Relaxed structures from a DFT study of interstitial C at the asymmetric 40.5° grain boundary (5 -14 3)/(-5 -13 6) (Σ23) in bcc Mo

They can include metastable forms and reference structures, such as a clean host or a free molecule. Learned potentials proposed many of the starting structures, and made any amorphous part.

The boundary with its guest (C2Mo286), relaxed in r2SCAN:
288
Lattice="10.4499 0 0.0049 0.95 14.4074 0.007 0.9627 4.099 30.2399" pbc="T T T"
Mo 0.705 4.614 0.061
Mo 5.929 4.614 0.063
Mo 2.142 13.806 0.332
Mo 7.368 13.808 0.334
Mo 2.612 8.613 0.533
Mo 7.838 8.612 0.538
Mo 3.086 3.418 0.693
Mo 8.311 3.42 0.697
Mo 4.514 12.613 0.961
Mo 9.738 12.613 0.964
Mo 4.989 7.424 1.155
Mo 10.216 7.424 1.159
Mo 0.235 2.233 1.318
Mo 5.462 2.233 1.319
Mo 1.663 11.422 1.601
Mo 6.889 11.421 1.6
Mo 2.132 6.239 1.753
Mo 7.363 6.242 1.756
Mo 2.62 1.03 1.951
Mo 7.846 1.028 1.955
Mo 4.033 10.237 2.221
Mo 9.26 10.236 2.226
Mo 4.513 5.056 2.372
Mo 9.735 5.055 2.376
Mo 5.941 14.244 2.585
Mo 11.163 14.245 2.582
Mo 1.19 9.049 2.86
Mo 6.418 9.052 2.856
Mo 1.651 3.866 2.951
Mo 6.881 3.865 2.954
Mo 3.101 13.042 3.264
Mo 8.327 13.042 3.269
Mo 3.55 7.875 3.433
Mo 8.776 7.87 3.443
Mo 4.051 2.664 3.578
Mo 9.275 2.665 3.585
Mo 5.441 11.864 3.875
Mo 10.665 11.858 3.879
Mo 0.724 6.67 4.064
Mo 5.951 6.669 4.052
Mo 1.204 1.477 4.202
Mo 6.435 1.476 4.207
Mo 2.614 10.684 4.52
Mo 7.838 10.68 4.525
Mo 3.054 5.485 4.632
Mo 8.291 5.481 4.652
Mo 4.555 14.669 4.855
Mo 9.774 14.669 4.865
Mo 4.975 9.515 5.127
Mo 10.209 9.507 5.137
Mo 5.468 4.287 5.272
Mo 10.68 4.282 5.277
Mo 1.67 13.506 5.441
Mo 6.896 13.505 5.461
Mo 2.602 3.113 5.744
Mo 7.838 3.116 5.761
Mo 2.124 8.276 5.815
Mo 7.346 8.289 5.805
Mo 4.536 7.099 6.19
Mo 9.745 7.093 6.217
Mo 3.97 12.391 6.385
Mo 9.207 12.373 6.382
Mo 4.968 1.898 6.469
Mo 10.198 1.89 6.475
Mo 6.279 11.141 6.74
Mo 1.055 11.13 6.752
Mo 1.563 5.906 7.119
Mo 6.786 5.932 7.113
Mo 3.229 15.254 7.129
Mo 8.436 15.259 7.146
Mo 3.86 4.594 7.438
Mo 3.587 9.907 7.374
Mo 8.809 9.866 7.381
Mo 9.081 4.579 7.553
Mo 6.05 13.958 7.802
Mo 11.313 13.953 7.792
Mo 1.419 3.181 8.037
Mo 6.621 3.197 8.051
Mo 0.831 8.975 8.241
Mo 6.025 8.996 8.236
Mo 3.956 7.171 8.565
Mo 9.414 6.96 8.656
Mo 2.266 11.719 8.95
Mo 7.493 11.667 8.939
Mo 9.28 1.976 9.188
Mo 4.055 2.083 9.218
Mo 8.881 13.853 9.179
Mo 3.586 13.971 9.22
Mo 5.241 4.89 9.521
Mo 10.605 4.457 9.687
Mo 1.556 6.696 9.843
Mo 6.826 6.84 9.786
Mo 4.641 11.225 9.901
Mo 9.895 11.165 9.911
C 5.856 3.046 9.998
Mo 3.073 9.015 9.999
Mo 8.347 8.955 9.952
Mo 1.208 1.533 10.401
Mo 5.997 13.513 10.384
Mo 11.245 13.561 10.406
Mo 7.497 15.637 10.446
Mo 7.793 3.812 10.683
Mo 2.602 3.873 10.685
Mo 9.207 6.134 11.091
Mo 3.942 6.247 11.138
Mo 5.435 8.513 11.176
Mo 10.679 8.466 11.195
Mo 6.937 10.726 11.344
Mo 1.706 10.749 11.361
Mo 8.389 13.002 11.61
Mo 3.147 13.083 11.606
Mo 4.548 15.425 11.745
Mo 9.791 15.398 11.751
Mo 5.002 3.326 11.938
Mo 10.218 3.296 12.021
Mo 1.173 5.643 12.293
Mo 6.391 5.667 12.255
Mo 2.588 7.98 12.493
Mo 7.839 7.957 12.465
Mo 4.074 10.293 12.618
Mo 9.303 10.254 12.606
Mo 5.503 12.572 12.798
Mo 10.728 12.566 12.795
Mo 1.712 14.923 13.012
Mo 6.923 14.91 13.018
Mo 2.166 2.812 13.197
Mo 7.369 2.794 13.199
Mo 3.554 5.119 13.498
Mo 8.771 5.105 13.48
Mo 10.202 7.441 13.703
Mo 4.986 7.467 13.711
Mo 1.206 9.768 13.874
Mo 6.429 9.761 13.864
Mo 2.654 12.096 14.055
Mo 7.874 12.078 14.051
Mo 4.08 14.429 14.276
Mo 9.301 14.413 14.272
Mo 4.53 2.306 14.491
Mo 9.753 2.307 14.488
Mo 0.712 4.613 14.732
Mo 5.933 4.615 14.707
Mo 2.14 6.944 14.949
Mo 7.361 6.931 14.931
Mo 3.577 9.266 15.125
Mo 8.799 9.254 15.112
Mo 5.016 11.59 15.307
Mo 10.237 11.576 15.288
Mo 6.443 13.905 15.531
Mo 11.665 13.907 15.505
Mo 2.623 16.213 15.749
Mo 7.847 16.215 15.746
Mo 3.075 4.108 15.965
Mo 8.297 4.092 15.961
Mo 4.502 6.442 16.186
Mo 9.723 6.424 16.182
Mo 5.948 8.759 16.373
Mo 11.17 8.752 16.364
Mo 2.175 11.08 16.534
Mo 7.391 11.053 16.526
Mo 8.823 13.401 16.739
Mo 3.606 13.415 16.758
Mo 5.008 15.727 17.038
Mo 10.211 15.708 17.041
Mo 5.453 3.61 17.219
Mo 10.665 3.597 17.225
Mo 6.874 5.948 17.439
Mo 1.649 5.954 17.443
Mo 8.303 8.227 17.619
Mo 3.074 8.266 17.631
Mo 9.788 10.54 17.744
Mo 4.538 10.564 17.773
Mo 11.204 12.877 17.944
Mo 5.986 12.853 17.982
Mo 2.159 15.224 18.216
Mo 7.375 15.194 18.299
Mo 2.586 3.123 18.486
Mo 7.829 3.096 18.492
Mo 9.23 5.438 18.632
Mo 3.988 5.519 18.628
Mo 5.44 7.794 18.894
Mo 10.671 7.771 18.877
Mo 1.698 10.054 19.043
Mo 6.942 10.007 19.061
Mo 8.434 12.274 19.1
Mo 3.169 12.386 19.147
Mo 9.775 14.648 19.552
Mo 4.584 14.708 19.555
Mo 4.879 2.883 19.791
Mo 1.131 4.959 19.832
Mo 11.169 16.988 19.837
Mo 6.38 5.007 19.854
Mo 9.304 9.505 20.239
Mo 7.736 7.296 20.337
Mo 2.482 7.355 20.326
Mo 4.03 9.565 20.285
C 6.506 15.46 20.254
Mo 10.821 11.824 20.395
Mo 5.551 11.681 20.452
Mo 1.771 14.063 20.55
Mo 7.136 13.63 20.716
Mo 8.791 4.549 21.018
Mo 8.321 16.437 21.019
Mo 3.097 16.544 21.049
Mo 3.496 4.667 21.058
Mo 10.111 6.801 21.288
Mo 4.884 6.853 21.299
Mo 2.963 11.561 21.582
Mo 8.421 11.35 21.672
Mo 6.351 9.524 22.001
Mo 11.546 9.545 21.997
Mo 5.756 15.324 22.187
Mo 10.957 15.339 22.2
Mo 1.063 4.568 22.446
Mo 6.327 4.562 22.435
Mo 3.296 13.941 22.685
Mo 8.517 13.926 22.799
Mo 8.79 8.614 22.864
Mo 3.568 8.654 22.857
Mo 3.941 3.261 23.091
Mo 9.147 3.267 23.109
Mo 5.591 12.589 23.124
Mo 10.814 12.614 23.118
Mo 6.098 7.379 23.497
Mo 11.322 7.391 23.486
Mo 2.179 16.63 23.763
Mo 7.409 16.622 23.768
Mo 3.169 6.147 23.856
Mo 8.407 6.129 23.852
Mo 2.632 11.428 24.021
Mo 7.841 11.421 24.047
Mo 5.031 10.232 24.433
Mo 10.253 10.245 24.422
Mo 4.539 15.404 24.477
Mo 9.775 15.408 24.493
Mo 5.481 5.015 24.776
Mo 10.706 5.015 24.797
Mo 1.697 14.238 24.96
Mo 6.909 14.233 24.965
Mo 2.168 9.013 25.101
Mo 7.402 9.005 25.111
Mo 2.603 3.851 25.373
Mo 7.822 3.851 25.382
Mo 4.086 13.039 25.585
Mo 9.322 13.035 25.606
Mo 4.539 7.84 25.713
Mo 9.762 7.837 25.717
Mo 5.942 17.044 26.03
Mo 11.173 17.043 26.035
Mo 6.426 11.851 26.185
Mo 11.653 11.851 26.174
Mo 1.712 6.662 26.358
Mo 6.936 6.656 26.363
Mo 3.101 15.855 26.652
Mo 8.326 15.857 26.659
Mo 3.6 10.65 26.794
Mo 8.827 10.645 26.804
Mo 4.05 5.479 26.968
Mo 9.276 5.479 26.973
Mo 5.496 14.655 27.284
Mo 10.725 14.654 27.286
Mo 5.959 9.468 27.381
Mo 11.186 9.471 27.377
Mo 1.214 4.275 27.655
Mo 6.436 4.276 27.652
Mo 2.641 13.465 27.861
Mo 7.864 13.464 27.866
Mo 3.117 8.285 28.012
Mo 8.344 8.284 28.017
Mo 4.531 17.492 28.282
Mo 9.757 17.49 28.286
Mo 5.014 12.279 28.481
Mo 10.245 12.282 28.484
Mo 5.487 7.099 28.637
Mo 10.713 7.098 28.637
Mo 6.914 16.287 28.918
Mo 12.142 16.287 28.919
Mo 2.16 11.097 29.079
Mo 7.388 11.096 29.082
Mo 2.639 5.907 29.274
Mo 7.863 5.907 29.277
Mo 4.066 15.1 29.54
Mo 9.291 15.102 29.545
Mo 4.539 9.908 29.7
Mo 9.764 9.907 29.705
Mo 5.009 4.712 29.904
Mo 10.235 4.714 29.905
Mo 6.447 13.906 30.174
Mo 11.671 13.906 30.177

The boundary with its guests taken out again (Mo286), relaxed in r2SCAN:
286
Lattice="10.4499 0 -0.0024 0.95 14.4074 0.0022 0.9699 4.1179 30.1732" pbc="T T T"
Mo 0.706 4.615 0.066
Mo 5.931 4.615 0.066
Mo 2.142 13.808 0.333
Mo 7.367 13.808 0.333
Mo 2.613 8.611 0.535
Mo 7.837 8.611 0.535
Mo 3.087 3.419 0.697
Mo 8.313 3.419 0.696
Mo 4.512 12.613 0.96
Mo 9.738 12.613 0.96
Mo 4.99 7.424 1.157
Mo 10.215 7.424 1.157
Mo 0.237 2.235 1.319
Mo 5.462 2.235 1.319
Mo 1.662 11.42 1.599
Mo 6.887 11.42 1.598
Mo 2.137 6.238 1.759
Mo 7.362 6.238 1.759
Mo 2.621 1.029 1.953
Mo 7.845 1.029 1.953
Mo 4.033 10.236 2.221
Mo 9.258 10.236 2.221
Mo 4.514 5.058 2.376
Mo 9.739 5.058 2.376
Mo 5.938 14.245 2.582
Mo 11.164 14.245 2.582
Mo 1.192 9.05 2.857
Mo 6.417 9.05 2.857
Mo 1.659 3.864 2.957
Mo 6.884 3.864 2.957
Mo 3.098 13.041 3.265
Mo 8.324 13.041 3.264
Mo 3.552 7.871 3.44
Mo 8.777 7.871 3.44
Mo 4.05 2.667 3.583
Mo 9.275 2.667 3.583
Mo 5.437 11.862 3.874
Mo 10.662 11.862 3.874
Mo 0.727 6.669 4.059
Mo 5.952 6.669 4.059
Mo 1.205 1.477 4.201
Mo 6.43 1.478 4.201
Mo 2.612 10.677 4.519
Mo 7.836 10.677 4.519
Mo 3.067 5.483 4.656
Mo 8.292 5.483 4.656
Mo 4.548 14.672 4.856
Mo 9.773 14.672 4.857
Mo 4.977 9.51 5.128
Mo 10.202 9.51 5.128
Mo 5.471 4.287 5.271
Mo 10.696 4.287 5.272
Mo 6.891 13.497 5.449
Mo 1.665 13.497 5.45
Mo 2.623 3.121 5.765
Mo 7.848 3.122 5.766
Mo 2.121 8.283 5.81
Mo 7.346 8.284 5.809
Mo 4.534 7.102 6.208
Mo 9.758 7.102 6.208
Mo 3.973 12.381 6.37
Mo 9.197 12.381 6.37
Mo 4.974 1.895 6.46
Mo 10.199 1.896 6.46
Mo 1.047 11.134 6.739
Mo 6.272 11.134 6.739
Mo 1.594 5.919 7.119
Mo 6.819 5.92 7.12
Mo 3.184 15.236 7.106
Mo 8.409 15.236 7.104
Mo 3.576 9.871 7.376
Mo 8.801 9.871 7.377
Mo 3.903 4.591 7.529
Mo 9.127 4.592 7.53
Mo 6.002 13.97 7.779
Mo 11.226 13.971 7.78
Mo 1.425 3.223 8.014
Mo 6.648 3.221 8.014
Mo 0.788 9.01 8.256
Mo 6.014 9.009 8.252
Mo 4.177 6.97 8.641
Mo 9.408 6.969 8.643
Mo 2.266 11.714 8.92
Mo 7.49 11.714 8.92
Mo 4.026 2.007 9.174
Mo 9.251 2.008 9.174
Mo 3.56 13.959 9.194
Mo 8.784 13.961 9.194
Mo 5.409 4.477 9.674
Mo 10.633 4.476 9.676
Mo 1.589 6.695 9.805
Mo 6.814 6.696 9.803
Mo 3.099 8.941 9.926
Mo 8.325 8.942 9.925
Mo 4.638 11.214 9.877
Mo 9.863 11.214 9.877
Mo 1.182 1.532 10.37
Mo 6.407 1.532 10.371
Mo 5.984 13.569 10.367
Mo 11.208 13.569 10.367
Mo 2.62 3.835 10.67
Mo 7.844 3.837 10.671
Mo 3.989 6.148 11.078
Mo 9.214 6.147 11.078
Mo 5.452 8.468 11.153
Mo 10.677 8.468 11.154
Mo 1.701 10.731 11.294
Mo 6.926 10.731 11.295
Mo 3.127 13.074 11.57
Mo 8.352 13.074 11.57
Mo 4.524 15.433 11.714
Mo 9.749 15.433 11.714
Mo 4.986 3.306 12.004
Mo 10.211 3.306 12.005
Mo 1.187 5.649 12.265
Mo 6.411 5.65 12.265
Mo 2.611 7.962 12.439
Mo 7.836 7.963 12.438
Mo 4.067 10.277 12.557
Mo 9.292 10.277 12.556
Mo 5.483 12.574 12.746
Mo 10.708 12.574 12.746
Mo 1.685 14.922 12.973
Mo 6.91 14.922 12.973
Mo 2.134 2.81 13.181
Mo 7.359 2.81 13.18
Mo 3.557 5.121 13.473
Mo 8.782 5.121 13.473
Mo 4.982 7.46 13.673
Mo 10.207 7.46 13.673
Mo 1.198 9.768 13.83
Mo 6.423 9.768 13.83
Mo 2.634 12.084 14.005
Mo 7.86 12.084 14.005
Mo 4.065 14.426 14.23
Mo 9.29 14.426 14.231
Mo 4.518 2.313 14.464
Mo 9.742 2.312 14.464
Mo 0.714 4.627 14.713
Mo 5.939 4.627 14.713
Mo 2.139 6.949 14.921
Mo 7.364 6.949 14.921
Mo 3.569 9.265 15.086
Mo 8.794 9.265 15.086
Mo 4.999 11.581 15.252
Mo 10.224 11.581 15.251
Mo 6.424 13.903 15.46
Mo 11.649 13.903 15.459
Mo 2.621 16.218 15.709
Mo 7.845 16.218 15.709
Mo 3.073 4.105 15.942
Mo 8.298 4.105 15.942
Mo 4.503 6.446 16.168
Mo 9.728 6.446 16.168
Mo 5.939 8.763 16.343
Mo 11.165 8.763 16.343
Mo 2.156 11.07 16.499
Mo 7.381 11.071 16.499
Mo 3.581 13.409 16.7
Mo 8.806 13.41 16.7
Mo 5.004 15.72 16.992
Mo 10.229 15.721 16.992
Mo 5.453 3.608 17.2
Mo 10.678 3.608 17.2
Mo 1.655 5.956 17.426
Mo 6.88 5.956 17.426
Mo 3.07 8.253 17.616
Mo 8.296 8.254 17.616
Mo 4.527 10.568 17.734
Mo 9.752 10.568 17.734
Mo 5.951 12.88 17.908
Mo 11.176 12.881 17.907
Mo 2.152 15.224 18.168
Mo 7.377 15.224 18.169
Mo 2.614 3.097 18.459
Mo 7.839 3.098 18.459
Mo 4.011 5.456 18.603
Mo 9.236 5.456 18.603
Mo 5.437 7.8 18.878
Mo 10.662 7.8 18.878
Mo 1.686 10.062 19.019
Mo 6.911 10.062 19.02
Mo 3.148 12.383 19.095
Mo 8.373 12.383 19.095
Mo 4.519 14.693 19.502
Mo 9.743 14.695 19.502
Mo 1.155 4.961 19.806
Mo 6.379 4.961 19.806
Mo 5.956 16.998 19.801
Mo 11.181 16.998 19.802
Mo 4.038 9.589 20.247
Mo 9.264 9.589 20.247
Mo 2.5 7.317 20.295
Mo 7.725 7.317 20.296
Mo 5.549 11.834 20.37
Mo 10.773 11.836 20.367
Mo 1.729 14.054 20.497
Mo 6.954 14.053 20.499
Mo 3.579 4.57 20.979
Mo 8.803 4.571 20.979
Mo 3.112 16.522 20.999
Mo 8.337 16.523 20.998
Mo 4.873 6.816 21.252
Mo 10.097 6.816 21.253
Mo 2.955 11.561 21.53
Mo 8.186 11.56 21.531
Mo 6.349 9.521 21.921
Mo 11.575 9.52 21.916
Mo 5.715 15.309 22.159
Mo 10.938 15.307 22.159
Mo 1.137 4.559 22.393
Mo 6.361 4.56 22.393
Mo 3.236 13.938 22.642
Mo 8.46 13.939 22.644
Mo 3.562 8.659 22.796
Mo 8.786 8.659 22.796
Mo 3.954 3.294 23.068
Mo 9.179 3.295 23.066
Mo 5.544 12.61 23.052
Mo 10.769 12.611 23.053
Mo 6.091 7.396 23.434
Mo 11.315 7.396 23.434
Mo 2.164 16.635 23.713
Mo 7.389 16.636 23.713
Mo 3.165 6.149 23.802
Mo 8.39 6.149 23.803
Mo 2.605 11.428 23.965
Mo 7.829 11.428 23.965
Mo 5.017 10.246 24.364
Mo 10.242 10.247 24.363
Mo 4.515 15.408 24.407
Mo 9.74 15.409 24.408
Mo 5.472 5.033 24.724
Mo 10.697 5.034 24.723
Mo 1.667 14.243 24.901
Mo 6.892 14.244 24.901
Mo 2.161 9.02 25.045
Mo 7.386 9.02 25.045
Mo 2.59 3.858 25.316
Mo 7.815 3.858 25.317
Mo 4.071 13.048 25.517
Mo 9.296 13.048 25.517
Mo 4.527 7.854 25.654
Mo 9.751 7.854 25.654
Mo 5.933 17.053 25.971
Mo 11.158 17.053 25.971
Mo 6.411 11.862 26.114
Mo 11.636 11.861 26.114
Mo 1.701 6.668 26.298
Mo 6.925 6.668 26.299
Mo 3.088 15.863 26.59
Mo 8.313 15.863 26.59
Mo 3.586 10.66 26.733
Mo 8.811 10.66 26.733
Mo 4.039 5.489 26.908
Mo 9.264 5.489 26.908
Mo 5.479 14.667 27.216
Mo 10.704 14.667 27.216
Mo 5.946 9.48 27.316
Mo 11.171 9.48 27.315
Mo 1.199 4.285 27.59
Mo 6.425 4.285 27.59
Mo 2.624 13.473 27.797
Mo 7.849 13.473 27.797
Mo 3.105 8.294 27.951
Mo 8.33 8.294 27.951
Mo 4.517 17.501 28.22
Mo 9.742 17.501 28.22
Mo 5.001 12.292 28.414
Mo 10.226 12.292 28.413
Mo 5.476 7.11 28.574
Mo 10.701 7.11 28.574
Mo 6.901 16.296 28.854
Mo 12.126 16.296 28.854
Mo 2.148 11.106 29.016
Mo 7.373 11.106 29.016
Mo 2.625 5.918 29.213
Mo 7.85 5.918 29.213
Mo 4.05 15.111 29.476
Mo 9.275 15.111 29.476
Mo 4.525 9.919 29.638
Mo 9.75 9.919 29.638
Mo 4.996 4.722 29.84
Mo 10.221 4.722 29.84
Mo 6.432 13.915 30.107
Mo 11.657 13.915 30.107
